Relaxed structures from a DFT study of an O vacancy in amorphous In-Ga oxide (In:Ga = 1:5)

They can include metastable forms and reference structures, such as a clean host or a free molecule. Learned potentials proposed many of the starting structures, and made any amorphous part.

A periodic cell (Ga60In12O107, charge +2), relaxed in HSE06:
179
Lattice="13.0567 0 0 0 13.0567 0 0 0 13.0567" pbc="T T T"
Ga 11.375 1.103 0.063
O 5.196 10.622 0.06
O 12.519 10.285 0.227
O 12.602 2.454 0.305
Ga 9.579 5.269 0.39
In 1.08 11.576 0.446
O 6.06 5.536 0.547
O 1.788 0.488 0.577
Ga 12.173 4.145 0.822
O 12.892 7.444 0.846
In 7.151 10.552 0.758
O 4.582 0.417 0.919
Ga 6.303 1.294 0.883
O 9.93 8.638 0.927
Ga 2.335 4.032 1.189
O 3.313 5.543 1.203
O 0.65 4.811 1.506
Ga 2.972 8.764 1.514
O 10.81 0.35 1.619
Ga 9.644 11.939 1.594
Ga 3.035 1.044 1.773
O 10.652 4.453 1.813
O 8.639 6.206 1.845
O 4.527 7.83 1.797
O 2.284 10.397 1.791
In 11.642 9.251 1.893
Ga 6.832 5.542 2.21
O 7.906 12.009 2.21
O 3.048 2.769 2.305
Ga 0.55 6.563 2.283
Ga 8.841 7.994 2.29
O 7.341 9.1 2.315
O 6.731 1.536 2.617
O 2.066 7.58 2.627
O 0.32 11.898 2.596
O 10.764 11.028 2.687
Ga 3.427 6.342 2.901
O 7.67 4.057 2.954
Ga 5.786 8.383 3.028
Ga 11.794 12.662 3.143
Ga 1.171 10.438 3.288
O 5.147 4.546 3.381
O 13.036 9.009 3.389
O 2.683 0.32 3.47
In 9.605 4.417 3.543
O 6.513 6.773 3.543
O 10.207 8.231 3.484
Ga 7.147 12.982 3.526
O 2.358 4.938 3.64
O 12.692 1.331 3.683
Ga 6.309 3.039 3.744
O 5.516 12.197 3.768
O 13.006 6.226 3.964
O 4.725 9.435 4.067
Ga 3.502 3.524 4.165
Ga 4.274 0.343 4.417
Ga 1.292 1.136 4.442
O 4.755 2.089 4.468
O 3.991 6.999 4.58
O 9.764 2.632 4.656
Ga 0.874 4.534 4.728
O 2.191 10.252 4.739
O 10.819 13.048 4.706
Ga 5.358 5.775 4.922
Ga 12.935 7.871 4.943
Ga 11.462 1.929 4.963
O 1.882 2.799 4.976
O 12.2 3.823 5.019
Ga 10.102 9.084 5.062
O 7.733 0.528 5.154
Ga 3.182 8.629 5.166
Ga 5.071 10.832 5.171
O 9.78 5.444 5.351
O 6.894 3.192 5.548
O 9.224 10.592 5.578
Ga 8.405 2.166 5.787
O 4.332 4.419 5.802
O 11.812 9.204 5.76
O 1.02 0.023 5.92
O 1.567 7.847 5.867
O 4.159 12.37 5.913
O 6.677 10.838 6.045
O 6.651 6.22 6.129
O 8.84 8.149 6.107
Ga 10.089 12.128 6.084
Ga 11.42 5.028 6.247
Ga 8.509 6.343 6.276
O 12.324 6.627 6.448
O 1.533 4.899 6.524
O 3.895 9.76 6.524
In 2.275 11.408 6.491
Ga 5.316 3.136 6.712
O 11.534 1.478 6.794
Ga 7.899 9.634 6.798
In 6.878 12.676 6.919
Ga 1.021 6.558 7.057
O 3.72 2.306 7.301
Ga 0.113 0.74 7.352
Ga 2.31 3.46 7.404
Ga 12.126 10.04 7.395
O 8.894 12.821 7.395
O 8.861 2.498 7.597
O 11.117 11.563 7.558
O 6.174 1.413 7.681
O 6.467 8.737 7.687
O 0.835 10.335 7.662
O 0.873 2.391 7.849
O 11.194 4.281 7.853
Ga 6.471 6.914 7.855
Ga 10.709 2.581 8.122
O 8.212 6.17 8.098
O 6.076 3.904 8.312
O 2.835 12.282 8.345
In 4.766 9.795 8.377
O 8.799 10.177 8.432
O 5.583 11.897 8.454
In 4.206 0.687 8.557
Ga 7.321 2.58 8.632
O 11.372 8.815 8.653
Ga 9.502 11.874 8.845
O 5.093 6.551 8.913
O 0.845 6.736 8.883
O 0.27 12.968 8.951
O 2.595 4.165 9.251
Ga 12.321 7.502 9.523
Ga 9.652 8.943 9.452
In 1.577 11.136 9.494
O 11.608 1.867 9.615
Ga 0.289 2.521 9.576
Ga 5.391 4.967 9.706
O 3.115 9.697 9.667
O 10.954 6.382 9.927
Ga 1.503 5.412 10.036
In 8.774 5.871 10.082
O 8.199 7.949 10.092
Ga 6.279 11.679 10.148
O 4.532 2.019 10.203
O 9.752 3.914 10.227
O 7.968 12.253 10.16
O 0.034 4.252 10.259
O 5.801 9.929 10.32
Ga 12.125 12.844 10.308
O 7.54 2.119 10.396
O 10.388 12.305 10.384
Ga 11.381 4.737 10.623
O 12.924 11.072 10.617
O 1.621 1.875 10.66
O 6.959 4.993 10.741
Ga 3.175 3.126 10.883
Ga 6.668 8.452 11.04
O 12.995 8.241 11.102
O 5.138 12.764 11.112
O 4.376 4.604 11.222
O 10.348 9.282 11.154
Ga 5.984 1.437 11.285
Ga 8.987 2.782 11.445
O 5.066 7.771 11.585
In 3.857 9.52 11.579
Ga 12.076 9.808 11.577
O 1.918 6.093 11.656
Ga 8.859 12.747 11.711
O 12.668 0.303 12.047
O 9.824 1.299 12.127
O 9.134 6.491 12.13
O 2.729 11.364 12.09
Ga 9.288 8.298 12.325
Ga 1.055 1.697 12.428
Ga 6.66 4.304 12.433
Ga 0.961 7.462 12.435
O 11.246 4.834 12.463
O 7.611 9.029 12.477
O 7.191 0.445 12.571
In 4.17 6.254 12.581
O 5.832 2.656 12.742
O 2.357 3.111 12.652
Ga 4.294 12.164 12.688
O 2.569 8.364 12.813
O 8.443 3.836 12.865
O 9.052 11.434 12.992

A periodic cell (Ga60In12O107, charge +2), relaxed in r2SCAN:
179
Lattice="13.0567 0 0 0 13.0567 0 0 0 13.0567" pbc="T T T"
In 1.051 11.538 0.022
Ga 11.383 1.113 0.105
O 5.188 10.61 0.051
O 12.622 2.456 0.332
O 12.419 10.322 0.252
Ga 9.581 5.265 0.393
O 6.078 5.543 0.543
O 1.768 0.415 0.568
Ga 12.182 4.158 0.809
O 12.85 7.453 0.84
In 7.155 10.555 0.753
O 4.601 0.407 0.869
Ga 6.322 1.288 0.889
O 9.899 8.65 0.93
Ga 2.341 4.011 1.233
O 3.336 5.516 1.244
O 0.659 4.83 1.487
Ga 2.88 8.849 1.514
O 10.796 0.352 1.64
Ga 9.683 11.898 1.601
O 4.462 7.907 1.709
O 2.061 10.474 1.691
Ga 3.047 0.972 1.751
O 10.667 4.461 1.807
O 8.642 6.187 1.866
In 11.636 9.21 1.904
Ga 6.821 5.504 2.221
O 7.942 11.986 2.222
O 3.09 2.713 2.283
Ga 0.505 6.567 2.286
Ga 8.817 7.983 2.294
O 7.325 9.095 2.305
O 6.728 1.515 2.63
O 2.03 7.593 2.61
O 10.835 11.043 2.713
Ga 3.36 6.335 2.915
O 7.685 4.033 2.96
Ga 5.745 8.372 2.959
Ga 11.72 12.728 3.239
Ga 1.121 10.536 3.314
O 0.395 12.182 3.26
O 2.751 0.272 3.445
O 5.15 4.504 3.381
O 13.041 9.053 3.397
O 6.468 6.769 3.509
O 10.201 8.225 3.479
Ga 7.168 12.959 3.532
In 9.624 4.455 3.553
O 2.326 4.886 3.633
O 12.573 1.466 3.673
Ga 6.321 3.021 3.762
O 5.531 12.172 3.753
O 12.957 6.24 3.963
O 4.707 9.418 4.028
Ga 3.459 3.435 4.158
Ga 1.173 0.908 4.306
Ga 4.297 0.328 4.432
O 4.779 2.074 4.53
O 3.963 6.973 4.562
O 9.742 2.679 4.689
Ga 0.868 4.4 4.733
O 2.226 10.238 4.7
O 10.708 0.067 4.751
O 1.818 2.668 4.874
Ga 5.326 5.736 4.906
Ga 12.937 7.878 4.936
Ga 11.435 1.99 5.026
O 12.163 3.857 5.07
Ga 3.175 8.62 5.136
Ga 10.102 9.088 5.058
Ga 5.075 10.805 5.147
O 7.717 0.54 5.165
O 9.794 5.466 5.379
O 6.897 3.217 5.572
O 9.223 10.596 5.577
Ga 8.399 2.176 5.81
O 4.285 4.393 5.805
O 11.813 9.208 5.752
O 1.572 7.832 5.854
O 4.197 12.353 5.931
O 1.018 13.054 5.948
O 6.683 10.81 6.02
O 6.624 6.218 6.101
O 8.847 8.143 6.109
Ga 10.063 12.14 6.11
Ga 11.418 5.06 6.308
Ga 8.484 6.34 6.264
O 1.521 4.846 6.523
O 12.325 6.654 6.497
O 3.905 9.735 6.501
In 2.282 11.388 6.475
Ga 5.299 3.108 6.699
O 11.537 1.487 6.85
Ga 7.896 9.621 6.795
In 6.862 12.661 6.902
Ga 1.04 6.53 7.04
O 3.713 2.274 7.314
Ga 0.129 0.727 7.37
Ga 2.329 3.45 7.438
Ga 12.133 10.046 7.377
O 8.881 12.826 7.429
O 8.868 2.517 7.621
O 11.119 11.566 7.565
O 6.176 1.408 7.696
O 6.477 8.707 7.687
O 0.846 10.288 7.671
Ga 6.442 6.879 7.843
O 0.893 2.37 7.887
O 11.242 4.283 7.92
O 8.187 6.128 8.082
Ga 10.708 2.584 8.174
O 6.05 3.906 8.309
O 2.864 12.242 8.345
In 4.769 9.763 8.36
O 8.786 10.174 8.433
O 5.609 11.862 8.442
In 4.224 0.662 8.585
Ga 7.312 2.596 8.638
O 11.384 8.844 8.663
O 5.056 6.546 8.906
O 0.872 6.731 8.879
Ga 9.527 11.86 8.86
O 0.263 12.873 8.945
O 2.62 4.167 9.273
Ga 9.648 8.929 9.433
Ga 12.336 7.5 9.489
In 1.609 11.097 9.497
Ga 0.317 2.548 9.607
O 3.111 9.603 9.632
O 11.647 1.835 9.666
Ga 5.362 4.962 9.712
O 10.952 6.395 9.907
Ga 1.539 5.433 10.057
In 8.774 5.852 10.067
O 8.202 7.926 10.071
Ga 6.338 11.65 10.118
O 4.548 2.031 10.22
O 9.774 3.884 10.202
O 8.023 12.245 10.172
O 0.063 4.268 10.291
O 5.814 9.914 10.313
Ga 12.141 12.912 10.32
O 7.561 2.11 10.398
O 10.46 12.217 10.411
Ga 11.392 4.748 10.598
O 1.638 1.851 10.68
O 6.954 4.984 10.725
Ga 3.194 3.123 10.918
O 0.063 11.114 10.877
Ga 6.675 8.424 11.018
O 12.966 8.252 11.091
O 10.32 9.292 11.143
O 5.196 12.764 11.055
Ga 6.013 1.433 11.283
O 4.383 4.607 11.26
Ga 9.008 2.774 11.448
In 3.881 9.49 11.548
O 5.071 7.737 11.558
Ga 12.032 9.816 11.58
O 1.935 6.118 11.684
Ga 8.89 12.728 11.738
O 2.814 11.398 11.916
O 12.677 0.307 12.078
O 9.857 1.284 12.114
O 9.127 6.482 12.128
Ga 9.277 8.292 12.324
Ga 6.659 4.302 12.422
O 11.241 4.82 12.441
Ga 0.938 7.482 12.43
Ga 1.073 1.701 12.461
O 7.598 9.021 12.463
O 7.217 0.42 12.586
In 4.187 6.272 12.639
Ga 4.349 12.168 12.628
O 5.848 2.647 12.746
O 2.364 3.108 12.676
O 2.498 8.456 12.796
O 8.448 3.829 12.862
O 9.087 11.397 12.996

A periodic cell (Ga60In12O107, charge +2), relaxed in HSE06:
179
Lattice="13.0567 0 0 0 13.0567 0 0 0 13.0567" pbc="T T T"
In 1.086 11.52 0.02
Ga 11.373 1.112 0.099
O 5.237 10.612 0.059
O 12.452 10.316 0.248
O 12.605 2.456 0.334
Ga 9.574 5.266 0.401
O 6.071 5.53 0.544
O 1.753 0.414 0.56
Ga 12.169 4.146 0.838
O 12.859 7.451 0.831
In 7.18 10.539 0.766
O 4.603 0.416 0.874
Ga 6.32 1.3 0.888
O 9.919 8.635 0.931
Ga 2.341 4.023 1.219
O 3.328 5.535 1.224
O 0.653 4.823 1.488
Ga 2.863 8.846 1.511
O 10.796 0.362 1.639
Ga 9.68 11.919 1.603
Ga 3.037 0.984 1.733
O 4.444 7.921 1.741
O 2.057 10.472 1.706
O 10.652 4.462 1.826
O 8.625 6.191 1.854
In 11.642 9.222 1.898
Ga 6.812 5.503 2.224
O 7.948 11.978 2.235
O 3.088 2.722 2.259
Ga 0.497 6.559 2.276
Ga 8.824 7.979 2.287
O 7.326 9.079 2.302
O 6.738 1.517 2.627
O 2.013 7.588 2.594
O 10.85 11.055 2.684
Ga 3.351 6.35 2.904
O 7.681 4.039 2.971
Ga 5.742 8.376 2.969
Ga 11.722 12.726 3.242
Ga 1.123 10.534 3.326
O 0.393 12.178 3.308
O 2.749 0.286 3.425
O 5.157 4.502 3.37
O 13.033 9.064 3.397
O 6.451 6.767 3.506
O 10.19 8.239 3.477
Ga 7.168 12.963 3.531
In 9.611 4.433 3.561
O 2.332 4.889 3.625
O 12.569 1.455 3.675
Ga 6.313 3.019 3.761
O 5.539 12.176 3.766
O 12.958 6.246 3.953
Ga 3.461 3.435 4.138
O 4.735 9.412 4.069
Ga 1.171 0.898 4.3
Ga 4.29 0.325 4.415
O 4.769 2.069 4.501
O 3.955 6.977 4.555
O 9.744 2.674 4.701
Ga 0.88 4.387 4.73
O 2.232 10.23 4.707
O 10.707 0.054 4.753
O 1.819 2.666 4.843
Ga 5.32 5.743 4.894
Ga 12.945 7.873 4.926
Ga 11.438 1.986 5.021
O 12.172 3.854 5.059
Ga 10.093 9.065 5.069
O 7.718 0.528 5.169
Ga 3.184 8.624 5.156
Ga 5.082 10.813 5.162
O 9.779 5.463 5.369
O 6.889 3.191 5.571
O 9.217 10.575 5.58
Ga 8.396 2.16 5.808
O 4.297 4.392 5.784
O 11.805 9.181 5.755
O 1.573 7.827 5.855
O 4.178 12.35 5.911
O 1.038 0.013 5.955
O 6.618 6.213 6.1
O 8.835 8.132 6.12
O 6.677 10.815 6.055
Ga 10.057 12.119 6.103
Ga 11.413 5.057 6.283
Ga 8.477 6.331 6.273
O 1.533 4.84 6.519
O 12.332 6.636 6.481
O 3.899 9.743 6.519
In 2.282 11.394 6.466
Ga 5.298 3.124 6.698
O 11.555 1.489 6.837
Ga 7.894 9.615 6.807
In 6.872 12.66 6.917
Ga 1.038 6.52 7.029
O 3.718 2.294 7.32
Ga 0.143 0.736 7.371
Ga 12.13 10.033 7.369
O 8.882 12.805 7.428
Ga 2.326 3.454 7.457
O 8.865 2.489 7.618
O 11.108 11.542 7.551
O 6.17 1.393 7.697
O 6.467 8.708 7.697
O 0.84 10.303 7.655
Ga 6.431 6.883 7.836
O 0.892 2.377 7.897
O 11.206 4.28 7.885
Ga 10.713 2.58 8.147
O 8.17 6.131 8.09
O 6.055 3.887 8.314
O 2.85 12.264 8.334
In 4.773 9.782 8.364
O 8.796 10.161 8.44
O 5.603 11.869 8.453
In 4.216 0.669 8.57
Ga 7.311 2.574 8.63
O 11.389 8.836 8.663
O 5.056 6.522 8.899
O 0.864 6.725 8.868
Ga 9.534 11.848 8.857
O 0.245 12.866 8.935
O 2.594 4.162 9.284
Ga 9.66 8.927 9.446
Ga 12.336 7.496 9.491
In 1.599 11.102 9.467
O 11.643 1.845 9.643
Ga 0.301 2.575 9.608
O 3.126 9.645 9.638
Ga 5.378 4.952 9.711
O 10.95 6.399 9.915
Ga 1.528 5.441 10.057
In 8.768 5.857 10.067
O 8.211 7.93 10.087
Ga 6.337 11.653 10.124
O 4.524 2.004 10.225
O 9.772 3.906 10.23
O 8.025 12.234 10.175
O 0.042 4.29 10.289
O 5.82 9.915 10.318
Ga 12.135 12.934 10.313
O 7.552 2.118 10.394
O 10.466 12.222 10.397
Ga 11.38 4.768 10.64
O 1.608 1.868 10.683
O 6.957 4.986 10.734
Ga 3.181 3.114 10.912
O 0.103 11.119 10.89
Ga 6.684 8.438 11.038
O 12.974 8.25 11.084
O 10.347 9.289 11.149
O 5.22 12.764 11.08
O 4.379 4.598 11.241
Ga 6.008 1.438 11.284
Ga 8.999 2.775 11.445
In 3.884 9.493 11.548
O 5.077 7.749 11.581
Ga 12.06 9.82 11.577
O 1.944 6.137 11.67
Ga 8.879 12.735 11.737
O 2.858 11.386 11.963
O 12.66 0.326 12.063
O 9.853 1.287 12.103
O 9.141 6.478 12.125
Ga 9.3 8.284 12.323
Ga 6.669 4.3 12.427
Ga 0.946 7.491 12.428
Ga 1.056 1.702 12.46
O 11.243 4.831 12.475
O 7.626 9.02 12.469
O 7.227 0.45 12.588
In 4.199 6.247 12.613
O 5.848 2.652 12.74
O 2.352 3.111 12.668
Ga 4.39 12.159 12.651
O 2.489 8.486 12.791
O 8.45 3.826 12.864
O 9.079 11.417 13.004

A periodic cell (Ga60In12O107, charge +2), relaxed in r2SCAN:
179
Lattice="13.0567 0 0 0 13.0567 0 0 0 13.0567" pbc="T T T"
Ga 11.403 1.068 0.073
O 5.151 10.597 0.062
O 12.516 10.248 0.193
O 12.695 2.36 0.333
Ga 9.599 5.188 0.314
In 1.042 11.585 0.418
O 1.904 0.436 0.547
O 6.056 5.529 0.532
Ga 12.191 4.092 0.665
O 12.89 7.411 0.812
In 7.14 10.533 0.756
O 4.611 0.353 0.938
Ga 6.315 1.267 0.885
O 9.929 8.668 0.94
Ga 2.344 4.002 1.217
O 3.318 5.519 1.227
O 0.639 4.788 1.418
Ga 2.963 8.764 1.523
O 10.798 0.345 1.635
Ga 9.64 11.915 1.618
O 10.713 4.477 1.721
Ga 3.083 0.992 1.817
O 4.527 7.836 1.806
O 2.297 10.421 1.767
O 8.678 6.174 1.86
In 11.664 9.242 1.899
Ga 6.851 5.535 2.175
O 7.893 11.984 2.228
O 3.05 2.725 2.331
Ga 0.542 6.515 2.25
Ga 8.868 7.972 2.303
O 7.359 9.081 2.329
O 6.724 1.504 2.627
O 2.051 7.563 2.617
O 0.322 11.923 2.566
O 10.775 11.023 2.72
O 7.658 4.025 2.898
Ga 3.427 6.336 2.909
Ga 5.798 8.367 3.041
Ga 11.795 12.671 3.155
Ga 1.206 10.489 3.29
O 5.121 4.523 3.389
In 9.607 4.457 3.442
O 0.019 9.051 3.389
O 2.681 0.273 3.513
O 6.519 6.743 3.533
O 10.265 8.23 3.476
O 2.341 4.912 3.611
Ga 7.136 12.957 3.55
O 12.699 1.341 3.679
Ga 6.305 3.027 3.721
O 5.496 12.185 3.82
O 13.004 6.233 3.946
O 4.749 9.423 4.101
Ga 3.507 3.511 4.175
Ga 4.264 0.338 4.49
Ga 1.289 1.125 4.458
O 4.761 2.077 4.487
O 9.764 2.665 4.6
O 3.992 6.979 4.588
O 10.838 0.012 4.733
Ga 0.883 4.521 4.726
O 2.225 10.291 4.747
Ga 11.454 1.96 4.949
Ga 5.367 5.749 4.924
Ga 12.967 7.895 4.922
O 1.89 2.784 4.994
O 12.207 3.831 4.992
Ga 10.161 9.122 5.043
O 7.751 0.526 5.162
O 9.804 5.498 5.245
Ga 3.206 8.634 5.165
Ga 5.076 10.83 5.219
O 6.892 3.215 5.519
O 9.273 10.622 5.585
Ga 8.406 2.193 5.74
O 4.32 4.411 5.829
O 11.866 9.254 5.766
O 1.593 7.876 5.862
O 0.979 13.055 5.939
O 8.879 8.166 6.048
O 4.159 12.381 6.004
O 6.682 6.191 6.109
O 6.706 10.848 6.055
Ga 10.143 12.148 6.13
Ga 11.424 5.097 6.159
Ga 8.543 6.357 6.223
O 12.351 6.676 6.419
O 1.55 4.905 6.506
O 3.903 9.758 6.553
In 2.265 11.399 6.552
Ga 5.336 3.115 6.714
O 11.504 1.53 6.808
Ga 7.952 9.642 6.768
In 6.91 12.687 6.948
Ga 1.049 6.566 7.043
Ga 0.09 0.783 7.338
O 3.737 2.264 7.27
Ga 2.361 3.472 7.391
O 8.934 12.83 7.431
O 8.842 2.522 7.546
Ga 12.158 10.007 7.451
O 6.546 8.701 7.64
O 11.179 11.568 7.615
O 6.2 1.428 7.695
O 0.909 2.411 7.821
O 11.126 4.4 7.771
Ga 6.539 6.873 7.843
O 0.856 10.355 7.768
Ga 10.662 2.696 8.064
O 8.293 6.194 8.056
O 6.093 3.934 8.303
In 4.853 9.674 8.377
O 8.832 10.172 8.425
O 2.699 12.358 8.423
In 4.214 0.659 8.55
O 5.567 11.87 8.461
Ga 7.349 2.618 8.657
O 11.388 8.726 8.659
O 5.125 6.607 8.895
O 0.89 6.708 8.87
Ga 9.517 11.867 8.879
O 0.081 0.315 9.107
O 2.754 4.185 9.214
Ga 9.67 8.918 9.432
Ga 12.312 7.353 9.518
Ga 0.347 2.362 9.578
In 1.748 11.011 9.632
O 11.526 2.399 9.703
Ga 5.382 4.999 9.69
O 3.208 9.552 9.67
O 11.029 6.169 9.937
Ga 1.576 5.372 10.01
O 9.542 3.878 10.086
In 8.84 5.857 10.072
O 8.235 7.92 10.085
Ga 6.29 11.65 10.149
O 4.573 2.004 10.183
O 7.985 12.226 10.173
O 0.202 4.179 10.27
O 5.863 9.883 10.321
O 7.534 2.07 10.405
Ga 11.407 4.36 10.368
O 10.401 12.292 10.429
Ga 12.17 12.631 10.427
O 12.953 10.942 10.527
O 1.728 1.812 10.683
O 6.951 5.073 10.731
Ga 3.229 3.109 10.879
Ga 6.706 8.378 11.035
O 13.017 8.153 11.078
O 10.359 9.261 11.144
O 5.128 12.726 11.109
O 4.447 4.566 11.249
Ga 5.988 1.402 11.281
Ga 8.999 2.777 11.437
O 2.017 6.082 11.633
O 5.106 7.711 11.583
In 3.934 9.462 11.61
Ga 12.104 9.695 11.563
Ga 8.855 12.743 11.744
O 2.688 11.325 11.974
O 12.714 0.157 12.129
O 9.852 1.289 12.13
O 9.216 6.486 12.138
O 11.134 4.452 12.27
Ga 9.306 8.292 12.342
Ga 1.155 1.681 12.448
Ga 6.605 4.292 12.381
Ga 0.997 7.405 12.42
O 7.612 8.993 12.488
O 7.196 0.396 12.579
In 4.155 6.228 12.59
O 5.816 2.617 12.744
O 2.42 3.105 12.666
Ga 4.242 12.149 12.668
O 2.58 8.348 12.818
O 8.388 3.81 12.85
O 9.064 11.406 13.007

A periodic cell (Ga60In12O107, charge +2), relaxed in HSE06:
179
Lattice="13.0567 0 0 0 13.0567 0 0 0 13.0567" pbc="T T T"
Ga 11.395 1.07 0.066
O 5.196 10.598 0.063
O 12.55 10.248 0.196
O 12.677 2.364 0.333
Ga 9.601 5.188 0.313
In 1.081 11.57 0.446
O 6.052 5.519 0.533
O 1.873 0.442 0.562
Ga 12.185 4.089 0.687
O 12.906 7.404 0.799
In 7.162 10.516 0.767
O 4.607 0.365 0.938
Ga 6.313 1.277 0.882
O 9.95 8.649 0.941
Ga 2.352 4.014 1.205
O 3.319 5.536 1.208
O 0.641 4.783 1.418
Ga 2.954 8.754 1.52
O 10.796 0.354 1.631
Ga 9.633 11.937 1.617
O 10.702 4.476 1.732
Ga 3.075 1.007 1.804
O 4.517 7.847 1.829
O 2.302 10.408 1.793
O 8.669 6.175 1.852
In 11.661 9.265 1.9
Ga 6.849 5.538 2.174
Ga 0.541 6.511 2.239
O 7.892 11.981 2.232
O 3.056 2.736 2.312
Ga 8.873 7.967 2.297
O 7.358 9.066 2.325
O 6.722 1.506 2.624
O 2.042 7.557 2.604
O 0.322 11.906 2.585
O 10.775 11.036 2.696
O 7.65 4.028 2.902
Ga 3.422 6.344 2.901
Ga 5.796 8.368 3.05
Ga 11.796 12.669 3.152
Ga 1.203 10.473 3.303
In 9.59 4.442 3.44
O 5.121 4.515 3.391
O 0.007 9.046 3.387
O 2.683 0.291 3.5
O 6.5 6.737 3.527
O 10.249 8.245 3.479
Ga 7.136 12.963 3.546
O 2.348 4.914 3.603
O 12.694 1.33 3.685
Ga 6.298 3.026 3.722
O 5.507 12.186 3.838
O 13.014 6.23 3.936
O 4.769 9.416 4.136
Ga 3.509 3.511 4.163
Ga 4.261 0.334 4.477
Ga 1.289 1.127 4.45
O 4.753 2.071 4.475
O 9.762 2.663 4.603
O 3.986 6.981 4.585
O 10.844 -0.001 4.737
Ga 0.892 4.519 4.719
O 2.22 10.279 4.76
Ga 11.453 1.961 4.944
Ga 5.358 5.75 4.918
Ga 12.975 7.884 4.915
O 1.888 2.786 4.966
O 12.213 3.833 4.978
Ga 10.149 9.094 5.061
O 7.754 0.518 5.161
O 9.784 5.503 5.225
Ga 3.213 8.634 5.186
Ga 5.08 10.833 5.234
O 6.887 3.192 5.519
O 9.265 10.599 5.591
Ga 8.405 2.182 5.738
O 4.326 4.405 5.819
O 11.858 9.229 5.768
O 0.99 0.017 5.944
O 1.594 7.866 5.863
O 4.139 12.373 5.984
Ga 11.415 5.1 6.122
O 6.673 6.197 6.104
O 8.873 8.152 6.077
O 6.698 10.847 6.093
Ga 10.136 12.125 6.119
Ga 8.534 6.343 6.237
O 12.359 6.66 6.397
O 1.559 4.9 6.5
In 2.26 11.408 6.541
O 3.898 9.763 6.571
Ga 5.332 3.117 6.711
O 11.514 1.553 6.797
Ga 7.95 9.633 6.789
Ga 1.045 6.555 7.035
In 6.92 12.687 6.953
Ga 0.093 0.806 7.333
O 3.736 2.272 7.279
Ga 2.361 3.479 7.408
Ga 12.152 9.995 7.44
O 8.935 12.81 7.424
O 8.838 2.498 7.546
O 11.169 11.547 7.6
O 6.192 1.411 7.69
O 11.069 4.421 7.725
O 6.535 8.701 7.659
O 0.849 10.362 7.748
O 0.909 2.425 7.827
Ga 6.517 6.873 7.836
Ga 10.662 2.717 8.045
O 8.261 6.183 8.064
O 6.089 3.909 8.306
In 4.862 9.706 8.381
O 8.842 10.163 8.436
O 2.698 12.353 8.42
In 4.205 0.66 8.545
O 5.565 11.882 8.471
Ga 7.343 2.596 8.644
O 11.395 8.723 8.664
O 5.116 6.574 8.889
O 0.88 6.702 8.86
Ga 9.527 11.861 8.873
O 0.052 0.338 9.095
O 2.733 4.179 9.222
Ga 9.684 8.922 9.448
Ga 12.311 7.35 9.523
Ga 0.333 2.383 9.577
In 1.744 10.984 9.594
O 11.519 2.439 9.682
Ga 5.396 4.984 9.691
O 3.231 9.579 9.685
O 11.024 6.171 9.933
Ga 1.571 5.379 10.009
O 9.541 3.895 10.114
In 8.833 5.86 10.071
O 8.25 7.924 10.098
O 4.547 1.977 10.191
Ga 6.298 11.658 10.153
O 7.993 12.228 10.172
O 0.191 4.199 10.271
O 5.875 9.891 10.323
O 7.524 2.075 10.396
Ga 11.398 4.372 10.395
O 10.412 12.282 10.418
Ga 12.179 12.631 10.424
O 12.985 10.953 10.535
O 1.699 1.829 10.69
O 6.951 5.067 10.739
Ga 3.215 3.101 10.878
Ga 6.719 8.396 11.048
O 13.029 8.155 11.072
O 5.155 12.727 11.129
O 4.437 4.558 11.233
O 10.387 9.255 11.154
Ga 5.984 1.409 11.282
Ga 8.984 2.772 11.433
O 2.031 6.1 11.618
O 5.119 7.724 11.603
In 3.947 9.47 11.622
Ga 12.132 9.701 11.566
Ga 8.851 12.746 11.741
O 2.727 11.32 12.028
O 12.7 0.181 12.114
O 9.852 1.289 12.113
O 9.221 6.482 12.136
O 11.145 4.474 12.291
Ga 9.328 8.283 12.342
Ga 6.619 4.291 12.389
Ga 1.011 7.411 12.414
Ga 1.135 1.681 12.451
O 7.642 8.996 12.489
O 7.209 0.427 12.58
In 4.167 6.213 12.565
O 5.819 2.623 12.739
O 2.411 3.102 12.663
Ga 4.28 12.141 12.683
O 2.58 8.37 12.813
O 8.394 3.806 12.852
O 9.053 11.422 13.012
